Relaxed point defects in Cd3TeS2 (Fdd2)

Each is one defect in a periodic cell, named by the atoms that it adds and removes. Nearby atoms may have rearranged, and its site needn't be the most stable one. Unless it was free, the lattice is the bulk crystal's, which may come from another functional.

One interstitial H atom (Cd36HS24Te12, charge +1), relaxed in r2SCAN+rVV10:
73
Lattice="0 0 12.1144 -12.8681 0 6.0572 0 -12.8701 6.0572" pbc="T T T"
S -0.415 -0.051 1.371
Cd -2.378 -0.275 3.149
Cd -2.015 -4.371 3.229
Te -6.414 -2.046 4.634
S -2.151 -6.454 4.674
S -2.169 -2.261 4.667
Cd -0.003 -6.636 6.048
Cd -4.312 -6.204 6.03
Cd -0.103 -10.573 6.18
Cd -8.715 -2.072 6.188
Cd -0.189 -1.987 6.204
Cd -4.151 -2.126 6.273
S -8.426 -0.003 7.633
Te -4.299 -8.476 7.659
Te -8.543 -4.405 7.679
S -4.328 -4.252 7.655
Cd -6.488 -12.631 9.085
Cd -2.318 -4.507 9.146
Cd -6.301 -0.268 9.079
Cd -2.007 -8.462 9.215
Cd -10.561 -8.443 9.245
Cd -10.86 -4.448 9.18
Cd -6.553 -8.511 9.306
Cd -6.269 -4.348 9.303
Te -2.203 -2.119 10.609
Te -10.785 -2.026 10.629
Te -10.689 -10.839 10.707
Te -2.115 -10.83 10.698
S -6.391 -10.655 10.683
S -2.142 -6.455 10.735
S -10.724 -6.42 10.745
S -6.425 -6.428 10.747
S -6.472 -2.216 10.698
Cd -4.278 -6.684 12.117
Cd -8.578 -6.171 12.104
Cd -0.009 -6.244 12.113
Cd -8.37 -10.795 12.235
Cd -4.469 -2.049 12.242
Cd -4.416 -10.766 12.294
Cd -8.474 -2.104 12.285
H -1.45 -0.079 12.614
S -4.218 -12.866 13.723
S -4.281 -8.657 13.721
Te -8.573 -8.458 13.72
Te 0.001 -8.504 13.747
Te -12.843 -4.362 13.714
Te -4.281 -4.399 13.726
S -0.023 -4.279 13.748
S -8.589 -4.207 13.719
S -8.612 -0.007 13.735
S -4.375 -0.003 13.728
S -12.848 -8.585 13.76
S -12.853 -0.001 13.784
Cd -10.724 -0.257 15.15
Cd -2.113 -12.62 15.158
Cd -10.843 -8.473 15.322
Cd -6.264 -8.462 15.275
Cd -2.31 -8.527 15.322
Cd -6.594 -4.414 15.269
Cd -10.557 -4.349 15.327
Cd -10.064 -12.532 15.495
Te -6.472 -10.842 16.741
S -10.681 -10.555 16.827
S -2.147 -10.644 16.762
S -10.721 -6.415 16.799
S -6.445 -6.44 16.773
S -10.711 -2.224 16.76
Cd -8.568 -6.676 18.163
Cd -12.755 -2.328 18.226
Cd -12.702 -10.868 18.334
Cd -4.16 -10.833 18.296
Cd -8.682 -10.709 18.465
S -8.55 -8.597 19.836

One interstitial H atom (Cd72HS48Te24, charge -1), relaxed in r2SCAN+rVV10:
145
Lattice="-8.5787 -12.8701 6.0572 -8.5787 12.8701 -6.0572 4.2894 -12.8701 -12.1144" pbc="T T T"
S -4.3 -0.018 -16.524
Cd -6.448 -0.233 -15.149
Cd -2.31 -4.431 -15.018
Cd -6.251 -4.299 -14.965
H -8.537 -8.378 -13.784
S -2.117 -6.447 -13.507
S -6.315 -6.307 -13.46
S -6.436 -2.185 -13.527
Te -2.144 -2.06 -13.535
Te -6.444 2.05 -13.527
Cd -8.562 -6.275 -12.223
Cd -4.224 -6.659 -12.088
Cd 0.004 -6.206 -12.123
Cd -8.42 -10.867 -12.018
Cd 0.155 -10.861 -12.003
Cd -4.447 -2.013 -11.972
Cd -4.133 2.009 -11.979
Cd -4.425 -10.797 -11.905
Cd -8.414 -2.147 -11.912
S -8.576 -12.887 -10.464
S -4.275 -12.896 -10.459
S 0.001 -12.881 -10.484
S -4.27 -8.653 -10.494
Te -8.592 -8.505 -10.504
Te -0.011 -8.494 -10.505
Te -4.252 -4.369 -10.471
S -8.583 -4.285 -10.529
S -8.555 -0.031 -10.49
S -4.293 0.007 -10.443
Cd -6.438 -13.13 -9.094
Cd -10.719 -12.644 -9.1
Cd -2.125 -12.635 -9.084
Cd -10.709 -0.277 -9.114
Cd -2.148 -0.221 -9.064
Cd -6.44 0.249 -9.06
Cd -2.304 -17.275 -8.989
Cd -6.286 -8.464 -8.968
Cd 2.302 -8.458 -8.96
Cd -6.602 -4.437 -8.982
Cd -6.268 -17.223 -8.895
Cd -10.869 -8.547 -8.902
Cd -2.293 -8.537 -8.885
Cd -10.547 -4.366 -8.919
Cd -1.973 -4.33 -8.867
Cd -6.591 4.323 -8.878
S -6.447 -19.318 -7.457
S -6.442 -15.098 -7.47
Te -2.115 -14.918 -7.477
Te -6.44 -10.84 -7.478
S -10.723 -10.676 -7.475
S -2.129 -10.662 -7.465
S -10.729 -6.449 -7.451
S -10.732 -2.242 -7.49
S -2.148 -2.2 -7.458
Te -6.423 -2.065 -7.485
Te -10.691 2.005 -7.52
S -2.223 -19.209 -7.407
S -6.43 -6.443 -7.444
S -2.137 -6.44 -7.438
S -6.451 2.214 -7.434
S -6.453 6.401 -7.413
Cd -4.32 -19.542 -6.05
Cd -8.576 -6.684 -6.073
Cd 0.009 -6.686 -6.052
Cd -12.869 -6.212 -6.061
Cd -4.294 -6.2 -6.063
Cd -8.604 6.592 -6
Cd -4.456 -23.661 -5.865
Cd -8.431 -14.986 -5.871
Cd -4.433 -14.907 -5.94
Cd -4.131 -10.865 -5.927
Cd -8.735 -10.784 -5.875
Cd -0.15 -10.794 -5.855
Cd -12.699 -2.136 -5.86
Cd -4.142 -2.095 -5.864
Cd -8.739 -2.007 -5.945
Cd -8.452 2.097 -5.855
Cd -4.448 2.1 -5.853
Cd -8.413 10.772 -5.881
S -8.579 -8.656 -4.459
Te -4.301 -8.489 -4.45
Te -8.584 -4.385 -4.472
Te 0.029 -4.382 -4.464
S -8.571 8.646 -4.475
S -4.283 -21.527 -4.446
Te -4.289 -17.256 -4.427
S -8.585 -17.108 -4.44
S -8.603 -12.887 -4.435
S -4.286 -12.888 -4.419
S 0.015 -8.661 -4.445
Te -12.88 -8.493 -4.435
S -12.875 -4.259 -4.428
S -4.298 -4.226 -4.45
S -12.862 -0.024 -4.447
S -8.573 -0.002 -4.425
S -4.292 -0.005 -4.415
S -4.288 4.218 -4.425
Te -8.788 4.39 -4.294
Cd -6.447 -12.661 -3.067
Cd -15.01 -0.271 -3.05
Cd -6.445 -0.239 -3.027
Cd -10.717 0.216 -3.045
Cd -2.134 0.242 -3.032
Cd -6.35 4.415 -2.95
Cd -6.595 -17.289 -2.885
Cd -10.563 -8.471 -2.892
Cd -1.989 -8.47 -2.899
Cd -10.87 -4.457 -2.882
Cd -2.283 -4.406 -2.921
Cd -6.299 -4.328 -2.859
Cd -6.595 -8.543 -2.842
Cd -14.862 -4.383 -2.817
Cd -11.207 4.357 -2.63
S -6.479 -10.697 -1.474
S -6.434 -19.316 -1.379
Te -6.414 -14.921 -1.412
Te -10.715 -10.817 -1.374
S -10.71 -6.469 -1.356
S -6.475 -6.422 -1.436
S -2.114 -6.424 -1.424
S -15.011 -2.244 -1.428
S -6.438 -2.216 -1.419
Te -10.718 -2.076 -1.429
Te -2.135 -2.047 -1.422
Te -15.054 1.963 -1.401
S -10.67 2.117 -1.386
Te -6.442 2.052 -1.426
S -2.141 2.217 -1.425
Cd -4.295 -6.695 -0.11
Cd -12.864 -6.694 0.006
Cd -8.726 -14.869 0.13
Cd -4.455 -10.853 0.074
Cd -8.571 -6.283 0.057
Cd -4.442 -2.062 0.145
Cd -13.024 -2.026 0.127
Cd -8.397 -10.769 0.2
Cd -8.429 -2.105 0.181
S -4.281 -8.709 1.348
S -8.578 -12.861 1.638
Te -12.855 -4.396 1.612
Te -4.262 -4.443 1.597
S -8.596 -4.231 1.59
Te -8.387 -8.467 1.78
Cd -10.814 -8.535 3.169
Cd -5.905 -8.452 3.352

One interstitial H atom (Cd72HS48Te24, atomic moments summing to 0.6 μB), loosely relaxed in r2SCAN+rVV10:
145
Lattice="-8.5787 -12.8701 6.0572 -8.5787 12.8701 -6.0572 4.2894 -12.8701 -12.1144" pbc="T T T"
S -4.295 -0.008 -16.533
Cd -6.447 -0.241 -15.15
Cd -2.311 -4.427 -15.013
Cd -6.281 -4.321 -14.964
H -8.626 -8.493 -13.857
S -6.414 -6.377 -13.472
S -2.139 -6.444 -13.499
S -6.446 -2.205 -13.531
Te -2.144 -2.061 -13.525
Te -6.446 2.044 -13.534
Cd -4.264 -6.673 -12.104
Cd -8.583 -6.169 -12.111
Cd -0.005 -6.2 -12.121
Cd -8.411 -10.912 -11.969
Cd 0.151 -10.855 -11.995
Cd -4.454 -2.01 -11.977
Cd -4.132 2.016 -11.986
Cd -4.431 -10.785 -11.913
Cd -8.422 -2.095 -11.918
S -4.287 -12.884 -10.471
S -0.002 -12.876 -10.48
S -4.279 -8.652 -10.5
Te -8.595 -8.497 -10.529
Te -0.014 -8.489 -10.506
Te -4.276 -4.38 -10.49
S -8.587 -4.211 -10.483
S -8.57 -0.001 -10.476
S -4.293 0.009 -10.452
S -8.582 -12.913 -10.444
Cd -6.431 -13.128 -9.08
Cd -10.73 -12.644 -9.08
Cd -2.136 -12.628 -9.093
Cd -10.723 -0.253 -9.1
Cd -2.15 -0.223 -9.07
Cd -6.435 0.26 -9.067
Cd -2.305 -17.27 -8.983
Cd -6.29 -8.457 -8.97
Cd 2.298 -8.457 -8.958
Cd -6.277 -17.217 -8.89
Cd -10.866 -8.538 -8.906
Cd -2.298 -8.533 -8.89
Cd -6.589 -4.412 -8.947
Cd -10.569 -4.342 -8.885
Cd -1.985 -4.335 -8.884
Cd -6.592 4.334 -8.884
S -6.441 -19.312 -7.45
S -6.443 -15.096 -7.465
Te -2.124 -14.915 -7.482
Te -6.453 -10.829 -7.484
S -10.718 -10.662 -7.481
S -2.135 -10.661 -7.474
S -10.724 -6.446 -7.456
S -10.737 -2.215 -7.474
S -2.156 -2.206 -7.469
Te -6.421 -2.042 -7.47
Te -10.712 2.04 -7.502
S -2.172 -19.238 -7.409
S -6.44 -6.442 -7.447
S -2.145 -6.435 -7.447
S -6.445 2.227 -7.437
S -6.45 6.416 -7.419
Cd -8.579 -6.678 -6.067
Cd 0.005 -6.677 -6.063
Cd -12.868 -6.204 -6.063
Cd -4.298 -6.194 -6.067
Cd -4.311 -19.545 -6.05
Cd -8.597 6.629 -6.02
Cd -4.471 -23.648 -5.852
Cd -8.43 -14.975 -5.864
Cd -4.439 -14.893 -5.933
Cd -4.136 -10.856 -5.934
Cd -8.739 -10.781 -5.871
Cd -0.154 -10.779 -5.865
Cd -12.715 -2.12 -5.862
Cd -4.137 -2.092 -5.86
Cd -8.738 -2.009 -5.932
Cd -8.441 2.075 -5.874
Cd -4.447 2.1 -5.852
Cd -8.427 10.767 -5.869
S -8.582 -8.652 -4.458
S 0.017 -8.65 -4.453
Te -4.307 -8.483 -4.454
Te -8.58 -4.383 -4.46
Te 0.022 -4.381 -4.46
S -8.587 8.645 -4.453
S -4.281 -21.52 -4.445
Te -4.282 -17.255 -4.435
S -8.59 -17.101 -4.445
S -8.596 -12.876 -4.426
S -4.29 -12.874 -4.415
Te -12.882 -8.488 -4.44
S -12.874 -4.244 -4.432
S -4.302 -4.224 -4.449
S -12.872 -0.013 -4.433
S -8.578 0.006 -4.417
S -4.292 0.001 -4.413
S -4.274 4.219 -4.426
Te -8.701 4.391 -4.347
Cd -6.443 -12.643 -3.053
Cd -15.019 -0.271 -3.055
Cd -6.443 -0.24 -3.032
Cd -10.722 0.22 -3.048
Cd -2.14 0.241 -3.033
Cd -6.598 -17.291 -2.895
Cd -10.567 -8.461 -2.895
Cd -6.599 -8.535 -2.854
Cd -1.988 -8.452 -2.919
Cd -10.873 -4.449 -2.885
Cd -2.293 -4.408 -2.918
Cd -6.316 4.417 -2.927
Cd -14.862 -4.365 -2.825
Cd -6.292 -4.334 -2.85
Cd -11.08 4.345 -2.726
S -6.432 -19.31 -1.383
Te -6.422 -14.919 -1.422
Te -10.717 -10.802 -1.374
S -6.461 -10.671 -1.45
S -6.46 -6.434 -1.419
S -2.125 -6.428 -1.412
S -15.022 -2.226 -1.421
S -6.445 -2.214 -1.422
Te -10.718 -2.063 -1.425
Te -2.134 -2.048 -1.423
Te -15.032 1.989 -1.394
Te -6.447 2.05 -1.424
S -10.706 2.159 -1.4
S -2.141 2.213 -1.422
S -10.704 -6.464 -1.349
Cd -4.289 -6.657 -0.082
Cd -12.865 -6.694 0.002
Cd -8.567 -6.253 0.046
Cd -8.735 -14.879 0.125
Cd -4.455 -10.842 0.104
Cd -13.027 -2.044 0.127
Cd -4.448 -2.032 0.125
Cd -8.405 -10.802 0.178
Cd -8.427 -2.103 0.186
S -4.27 -8.679 1.427
S -8.582 -12.864 1.64
Te -12.86 -4.405 1.618
Te -4.278 -4.411 1.602
S -8.598 -4.229 1.602
Te -8.453 -8.489 1.733
Cd -10.834 -8.533 3.2
Cd -6.044 -8.446 3.276

One interstitial Ag atom (AgCd36S24Te12, charge -1), loosely relaxed in r2SCAN+rVV10:
73
Lattice="0 0 12.1144 -12.8681 0 6.0572 0 -12.8701 6.0572" pbc="T T T"
S -0.135 -0.112 1.602
Cd -2.206 -0.307 3.02
Cd -1.987 -4.334 3.229
Te -6.388 -2.116 4.619
S -2.177 -6.424 4.663
S -2.142 -2.24 4.671
Cd -0.014 -6.641 6.022
Cd -4.307 -6.214 6.06
Cd -0.094 -2.005 6.141
Cd -0.31 -10.9 6.2
Cd -8.691 -2.07 6.187
Cd -4.126 -2.122 6.254
S -0.017 -8.593 7.623
Te -4.272 -8.504 7.671
Te -8.547 -4.408 7.706
S -4.286 -4.246 7.66
S -8.431 -0.088 7.687
S -4.228 -0.008 7.665
Cd -6.423 -12.67 9.123
Cd -6.342 -0.297 9.074
Cd -1.965 -8.509 9.236
Cd -10.543 -8.371 9.194
Cd -2.273 -4.451 9.175
Cd -6.546 -8.512 9.299
Cd -10.864 -4.32 9.261
Cd -6.247 -4.334 9.283
Te -10.728 -10.804 10.58
Te -10.697 -1.873 10.595
Te -2.095 -10.876 10.707
S -6.381 -10.657 10.692
S -2.123 -6.455 10.711
S -10.718 -6.38 10.733
S -6.381 -6.423 10.724
S -6.425 -2.236 10.716
Te -2.159 -2.102 10.674
Cd -4.247 -6.689 12.108
Cd -0.022 -6.194 12.138
Cd -8.553 -6.15 12.069
Cd -8.325 -10.919 12.245
Cd -4.388 -10.781 12.29
Cd -8.455 -2.079 12.26
Cd -4.443 -2.028 12.259
Ag -10.756 -10.163 13.379
S -4.271 -8.665 13.716
Te -8.533 -8.38 13.743
Te -12.826 -4.363 13.696
Te -4.251 -4.405 13.714
S -8.581 -4.194 13.698
Te -0.024 -8.458 13.76
S -12.847 -0.053 13.801
S -8.548 -0.057 13.804
S -4.33 0.001 13.752
Cd -10.714 -12.397 14.987
Cd -2.12 -12.685 15.138
Cd -6.583 -4.458 15.221
Cd -10.701 -0.322 15.151
Cd -6.234 -8.525 15.311
Cd -2.307 -8.507 15.339
Cd -10.547 -4.32 15.315
Cd -10.897 -8.482 15.557
S -2.213 -10.674 16.702
Te -6.51 -10.879 16.769
S -6.416 -6.457 16.764
S -10.706 -6.353 16.846
S -10.723 -2.243 16.797
S -10.675 -10.624 16.95
Cd -8.525 -6.662 18.18
Cd -4.192 -10.86 18.284
Cd -12.687 -10.869 18.405
Cd -12.748 -2.168 18.357
Cd -8.738 -10.777 18.527
S -8.515 -8.593 19.825
S -12.865 -4.253 19.821

One interstitial Ag atom (AgCd36S24Te12, atomic moments summing to 0.6 μB), relaxed in r2SCAN+rVV10:
73
Lattice="0 0 12.1144 -12.8681 0 6.0572 0 -12.8701 6.0572" pbc="T T T"
S -0.062 -0.042 1.611
Cd -2.17 -0.29 3.025
Cd -1.991 -4.344 3.238
Te -6.401 -2.091 4.63
S -2.154 -6.438 4.672
S -2.142 -2.234 4.662
Cd -0.005 -6.669 6.047
Cd -4.295 -6.199 6.058
Cd -0.329 -10.877 6.155
Cd -8.699 -2.06 6.195
Cd -0.12 -2.015 6.165
Cd -4.126 -2.122 6.252
S -0.004 -8.64 7.657
Te -4.267 -8.492 7.663
Te -8.547 -4.4 7.711
S -4.286 -4.239 7.672
S -8.5 -0.032 7.678
S -4.268 -0.018 7.676
Cd -6.413 -12.672 9.097
Cd -6.391 -0.288 9.077
Cd -10.546 -8.382 9.202
Cd -10.868 -4.358 9.246
Cd -2.279 -4.442 9.195
Cd -6.552 -8.506 9.271
Cd -1.982 -8.502 9.254
Cd -6.25 -4.344 9.293
Te -10.731 -10.826 10.595
Te -10.7 -1.943 10.644
Te -2.108 -10.873 10.712
S -6.35 -10.653 10.661
S -2.127 -6.451 10.724
S -10.722 -6.401 10.744
S -6.406 -6.437 10.731
S -6.429 -2.231 10.712
Te -2.138 -2.084 10.688
Cd -4.261 -6.683 12.108
Cd -8.568 -6.155 12.083
Cd -0.03 -6.18 12.149
Cd -8.287 -10.901 12.192
Cd -4.391 -10.787 12.307
Cd -8.434 -2.081 12.283
Cd -4.437 -2.035 12.25
Ag -10.734 -10.157 13.354
S -4.272 -8.661 13.714
Te -0.005 -8.472 13.742
Te -12.836 -4.382 13.71
Te -4.257 -4.406 13.721
S -8.579 -4.202 13.711
Te -8.525 -8.409 13.756
S -0.004 -4.229 13.765
S -12.848 -0.033 13.79
S -8.56 -0.028 13.788
S -4.294 -0.013 13.755
Cd -2.137 -12.687 15.122
Cd -10.71 -12.514 15.057
Cd -10.706 -0.339 15.137
Cd -6.581 -4.443 15.241
Cd -6.208 -8.516 15.333
Cd -2.297 -8.501 15.319
Cd -10.554 -4.315 15.314
Cd -10.878 -8.425 15.544
S -2.232 -10.669 16.684
Te -6.494 -10.879 16.771
S -10.695 -10.628 16.842
S -6.417 -6.451 16.775
S -10.721 -2.239 16.797
S -10.705 -6.334 16.865
Cd -8.521 -6.662 18.195
Cd -4.184 -10.863 18.305
Cd -12.687 -10.869 18.364
Cd -12.731 -2.137 18.369
Cd -8.745 -10.781 18.453
S -8.538 -8.627 19.806

One interstitial Ag atom (AgCd72S48Te24, charge +1), relaxed in r2SCAN+rVV10:
145
Lattice="-8.5787 -12.8701 6.0572 -8.5787 12.8701 -6.0572 4.2894 -12.8701 -12.1144" pbc="T T T"
S -4.279 -0.016 -16.535
Cd -6.439 -0.259 -15.158
Cd -2.301 -4.424 -15.026
Cd -6.27 -4.344 -14.955
S -6.425 -6.449 -13.515
S -2.152 -6.444 -13.514
S -6.438 -2.222 -13.537
Te -2.131 -2.063 -13.536
Te -6.434 2.021 -13.533
Cd -4.278 -6.678 -12.122
Cd -8.518 -6.168 -12.102
Cd -0.032 -6.183 -12.125
Cd -8.394 -10.875 -11.992
Cd 0.151 -10.872 -12
Ag -10.775 -8.607 -12.045
Cd -4.442 -2.028 -11.991
Cd -4.125 2.006 -11.98
Cd -4.433 -10.792 -11.931
Cd -8.41 -2.094 -11.923
S -8.582 -12.873 -10.476
S -4.283 -12.878 -10.478
S 0.002 -12.881 -10.476
S -4.246 -8.659 -10.515
Te 0.001 -8.488 -10.536
Te -4.273 -4.397 -10.512
S -8.578 -4.221 -10.496
S -8.572 -0.007 -10.478
S -4.283 -0.014 -10.475
Te -8.476 -8.486 -10.42
Cd -6.433 -13.12 -9.108
Cd -10.714 -12.655 -9.087
Cd -2.134 -12.633 -9.096
Cd -10.72 -0.244 -9.094
Cd -2.145 -0.248 -9.095
Cd -6.422 0.232 -9.096
Cd -2.296 -17.227 -9.009
Cd -6.571 -4.408 -8.953
Cd -6.3 -17.186 -8.922
Cd -2.261 -8.541 -8.895
Cd 2.238 -8.465 -8.904
Cd -10.548 -4.344 -8.883
Cd -1.99 -4.349 -8.896
Cd -6.583 4.322 -8.9
Cd -10.873 -8.543 -8.837
Cd -6.093 -8.467 -8.831
S -6.478 -19.299 -7.488
S -6.446 -15.08 -7.482
Te -2.126 -14.914 -7.47
Te -6.438 -10.858 -7.457
S -10.708 -10.679 -7.48
S -2.128 -10.666 -7.478
S -2.137 -6.446 -7.452
S -10.721 -2.218 -7.482
S -2.161 -2.222 -7.486
Te -6.417 -2.047 -7.474
Te -10.727 2.041 -7.482
S -6.422 2.2 -7.482
S -6.431 6.415 -7.453
S -2.132 -19.279 -7.448
S -10.715 -6.438 -7.446
S -6.423 -6.422 -7.426
Cd -4.405 -19.441 -6.064
Cd 0.005 -6.682 -6.055
Cd -12.865 -6.203 -6.054
Cd -8.577 6.667 -6.071
Cd -8.566 -6.681 -6.047
Cd -4.27 -6.189 -6.044
Cd -4.472 -23.722 -5.906
Cd -8.424 -14.967 -5.866
Cd -4.451 -14.872 -5.946
Cd -4.113 -10.858 -5.918
Cd -8.735 -10.778 -5.853
Cd -0.149 -10.784 -5.865
Cd -12.7 -2.115 -5.881
Cd -4.131 -2.101 -5.864
Cd -8.729 -2.022 -5.931
Cd -8.415 2.004 -5.937
Cd -4.442 2.084 -5.876
Cd -8.428 10.756 -5.872
S 0.015 -8.658 -4.453
Te -12.874 -8.493 -4.455
Te -4.293 -8.487 -4.451
Te 0.016 -4.389 -4.453
S -4.283 4.214 -4.461
Te -8.582 4.379 -4.465
S -8.587 8.636 -4.453
S -4.316 -21.533 -4.447
Te -4.277 -17.22 -4.417
S -8.587 -17.095 -4.449
S -8.574 -12.876 -4.421
S -4.285 -12.877 -4.411
S -8.564 -8.654 -4.446
Te -8.561 -4.39 -4.449
S -12.869 -4.229 -4.448
S -4.29 -4.22 -4.438
S -12.857 -0.012 -4.433
S -8.577 -0.006 -4.414
S -4.291 -0.005 -4.424
Cd -15.019 -0.416 -3.161
Cd -6.427 -12.631 -3.037
Cd -6.436 -0.252 -3.039
Cd -10.711 0.232 -3.034
Cd -2.149 0.22 -3.044
Cd -6.608 -17.283 -2.892
Cd -10.564 -8.459 -2.906
Cd -1.979 -8.46 -2.905
Cd -10.872 -4.424 -2.905
Cd -2.29 -4.421 -2.903
Cd -10.856 4.331 -2.852
Cd -6.276 4.408 -2.915
Cd -6.58 -8.535 -2.839
Cd -14.851 -4.374 -2.846
Cd -6.275 -4.344 -2.836
Te -15.004 1.944 -1.507
S -6.429 -19.297 -1.377
Te -6.417 -14.915 -1.421
Te -10.733 -10.829 -1.429
S -6.422 -10.661 -1.422
S -10.72 -6.442 -1.39
S -6.431 -6.442 -1.392
S -2.136 -6.441 -1.392
S -15.019 -2.238 -1.422
S -6.439 -2.219 -1.419
Te -10.708 -2.052 -1.427
Te -2.132 -2.053 -1.421
Te -6.444 2.041 -1.433
S -10.71 2.213 -1.422
S -2.142 2.204 -1.437
Cd -12.86 -6.686 -0.017
Cd -4.277 -6.681 -0.025
Cd -8.581 -6.193 -0.023
Cd -8.744 -14.908 0.103
Cd -8.422 -10.86 0.107
Cd -13.014 -2.021 0.114
Cd -4.445 -2.027 0.121
Cd -4.438 -10.786 0.173
Cd -8.422 -2.096 0.181
S -8.588 -12.88 1.625
S -4.256 -8.657 1.595
Te -8.61 -8.487 1.588
Te -12.869 -4.391 1.587
Te -4.265 -4.402 1.599
S -8.599 -4.227 1.599
Cd -6.275 -8.448 3.064
Cd -10.893 -8.543 3.202

One interstitial Zn atom (Cd72S48Te24Zn, charge +2), relaxed in r2SCAN+rVV10:
145
Lattice="-8.5787 -12.8701 6.0572 -8.5787 12.8701 -6.0572 4.2894 -12.8701 -12.1144" pbc="T T T"
S -4.38 -0.021 -16.598
Cd -6.49 -0.275 -15.139
Cd -6.272 -4.353 -14.95
Cd -2.312 -4.441 -15.036
Te -6.374 2.043 -13.57
S -6.424 -6.456 -13.49
S -2.13 -6.438 -13.508
S -6.434 -2.232 -13.521
Te -2.122 -2.107 -13.489
Cd -8.408 -10.866 -12.195
Cd -8.57 -6.085 -12.201
Cd -4.254 -6.666 -12.125
Cd 0.005 -6.187 -12.125
Cd 0.167 -10.853 -12.01
Cd -4.455 -2.036 -11.966
Cd -4.102 2.03 -11.982
Cd -4.396 -10.763 -11.943
Cd -8.41 -2.1 -11.905
S -4.246 -12.854 -10.49
S -0.003 -12.868 -10.491
S -4.239 -8.648 -10.507
Te -8.564 -8.527 -10.497
Te 0.001 -8.486 -10.528
Te -4.265 -4.402 -10.49
S -8.574 -4.243 -10.489
S -8.549 0.008 -10.487
S -4.244 0.008 -10.495
S -8.56 -12.722 -10.35
Cd -10.944 -12.812 -9.083
Cd -2.106 -12.639 -9.082
Cd -10.696 -0.22 -9.094
Cd -2.146 -0.238 -9.055
Cd -6.393 0.266 -9.109
Cd -2.277 -17.294 -8.957
Cd -6.281 -13.175 -9.047
Zn -8.606 -10.756 -8.976
Cd 2.283 -8.43 -8.959
Cd -6.166 -8.328 -8.955
Cd -6.256 -17.215 -8.906
Cd -2.254 -8.508 -8.889
Cd -10.976 -8.375 -8.934
Cd -6.566 -4.38 -8.947
Cd -10.57 -4.305 -8.889
Cd -1.971 -4.331 -8.887
Cd -6.551 4.353 -8.915
S -10.568 -10.647 -7.592
S -6.434 -19.298 -7.463
S -6.419 -15.099 -7.451
Te -2.106 -14.925 -7.475
S -2.085 -10.651 -7.484
S -10.718 -2.189 -7.483
S -2.139 -2.214 -7.469
Te -6.397 -2.014 -7.492
Te -10.717 2.061 -7.489
S -6.397 2.233 -7.498
S -6.409 6.45 -7.466
S -2.127 -19.326 -7.43
Te -6.425 -10.778 -7.442
S -10.712 -6.395 -7.423
S -6.432 -6.392 -7.411
S -2.119 -6.426 -7.441
Cd -4.298 -19.521 -6.086
Cd -4.258 -6.163 -6.067
Cd -8.567 6.674 -6.092
Cd 0.026 -6.655 -6.043
Cd -8.57 -6.615 -6.027
Cd -12.88 -6.153 -6.041
Cd -8.71 -2 -5.954
Cd -8.394 2.03 -5.957
Cd -4.466 -23.634 -5.888
Cd -4.4 -14.91 -5.919
Cd -0.074 -10.766 -5.875
Cd -12.691 -2.08 -5.864
Cd -4.121 -2.082 -5.864
Cd -4.429 2.121 -5.873
Cd -8.465 10.726 -5.912
Cd -8.39 -14.968 -5.838
Cd -3.939 -10.833 -5.818
Cd -8.7 -10.751 -5.67
S -4.307 -21.507 -4.475
S 0.036 -8.645 -4.457
Te -12.825 -8.472 -4.473
Te -4.299 -8.454 -4.452
S -4.292 -4.208 -4.454
S -4.268 4.256 -4.467
Te -8.564 4.398 -4.475
S -8.59 8.636 -4.454
Te -4.272 -17.268 -4.439
S -8.573 -17.094 -4.444
S -8.556 -12.89 -4.38
S -4.281 -12.872 -4.423
S -8.558 -8.586 -4.413
Te 0.035 -4.37 -4.438
Te -8.569 -4.338 -4.424
S -12.859 -4.191 -4.427
S -12.851 0.013 -4.418
S -8.548 0.014 -4.438
S -4.278 0.021 -4.436
Cd -15.008 -0.245 -3.063
Cd -10.682 0.249 -3.081
Cd -2.131 0.25 -3.058
Cd -6.393 -12.63 -2.995
Cd -6.418 -0.24 -3.05
Cd -6.585 -17.283 -2.892
Cd -10.562 -8.418 -2.855
Cd -1.965 -8.448 -2.917
Cd -10.876 -4.359 -2.867
Cd -2.291 -4.421 -2.921
Cd -10.85 4.357 -2.886
Cd -6.261 4.422 -2.922
Cd -6.564 -8.52 -2.801
Cd -14.842 -4.306 -2.822
Cd -6.262 -4.33 -2.84
Te -2.154 -2.044 -1.457
Te -15.058 2.053 -1.453
S -10.646 2.229 -1.459
S -6.419 -19.298 -1.377
Te -6.401 -14.921 -1.412
Te -10.714 -10.805 -1.42
S -6.405 -10.649 -1.412
S -10.711 -6.387 -1.371
S -6.413 -6.417 -1.388
S -2.131 -6.433 -1.404
S -15.01 -2.172 -1.393
S -6.433 -2.203 -1.426
Te -10.707 -1.977 -1.383
Te -6.422 2.053 -1.446
S -2.134 2.224 -1.443
Cd -4.259 -6.668 -0.015
Cd -12.856 -6.632 -0.006
Cd -8.559 -6.179 -0.007
Cd -8.719 -14.886 0.124
Cd -8.405 -10.842 0.129
Cd -13.019 -1.993 0.138
Cd -4.438 -2.028 0.119
Cd -4.417 -10.768 0.186
Cd -8.393 -2.104 0.187
S -8.566 -12.865 1.632
S -4.264 -8.64 1.6
Te -8.582 -8.465 1.595
Te -4.262 -4.39 1.608
Te -12.852 -4.34 1.625
S -8.564 -4.213 1.619
Cd -6.264 -8.443 3.12
Cd -10.872 -8.52 3.197
